Relaxed surfaces of OsTa7Ni12Te12 (P2/m)

Miller indices refer to the conventional cell with roughly a = 6.4 Å, b = 3.6 Å, c = 55.1 Å, beta = 92.5°. A slab's termination, or an adsorbate's site, needn't be the most stable one. Unless it was free, the lattice is the bulk crystal's, which may come from another functional.

A (001) slab (24 Ni, 2 Os, 14 Ta and 24 Te atoms), relaxed in r2SCAN+rVV10 with the first 48 atoms held:
64
Lattice="3.5552 0 0 0 6.3826 0 0 0 66.717" pbc="T T F"
Te 0 3.977 12.622
Te 1.778 0.809 12.88
Te 0 5.954 16.145
Te 1.778 2.779 16.404
Ni 0 1.522 17.718
Ni 0 4.014 17.725
Ta 1.778 5.961 18.403
Ta 1.778 2.77 19.317
Ni 0 0.827 20.002
Ni 0 4.717 19.995
Te 1.778 5.953 21.317
Te 0 2.778 21.576
Te 1.778 1.54 24.84
Te 0 4.754 25.099
Ni 1.778 3.494 26.403
Ni 1.778 5.986 26.431
Ta 0 1.542 27.098
Ta 0 4.733 28.012
Ni 1.778 0.302 28.708
Ni 1.778 2.795 28.68
Te 0 1.563 30.012
Te 1.778 4.731 30.271
Te 0 5.969 33.528
Te 1.778 2.755 33.788
Ni 0 1.523 35.117
Ni 0 4.016 35.092
Ta 1.778 5.966 35.786
Ta 1.778 2.775 36.701
Ni 0 0.824 37.393
Ni 0 4.713 37.37
Te 1.778 5.95 38.699
Te 0 2.775 38.959
Te 1.778 1.592 42.278
Te 0 4.802 42.401
Ni 1.778 3.527 43.777
Ni 1.778 6.053 43.789
Ta 0 1.596 44.577
Ta 0 4.786 45.235
Os 1.778 0 46.397
Os 1.778 3.191 46.397
Ta 0 1.597 47.56
Ta 0 4.787 48.217
Ni 1.778 0.33 49.006
Ni 1.778 2.856 49.018
Te 0 1.581 50.394
Te 1.778 4.79 50.517
Te 0 3.607 53.836
Te 1.778 0.433 54.096
Te 1.778 3.992 7.439
Te 0 0.797 7.71
Ni 1.778 2.047 9.021
Ni 1.778 5.933 9.033
Ta 0 3.995 9.705
Ta 0 0.804 10.617
Ni 1.778 2.746 11.294
Ni 1.778 5.238 11.313
Ni 0 1.668 55.42
Ni 0 5.559 55.406
Ta 1.778 3.611 56.1
Ta 1.778 0.42 57.012
Ni 0 2.366 57.694
Ni 0 4.863 57.685
Te 1.778 3.616 59.007
Te 0 0.422 59.278
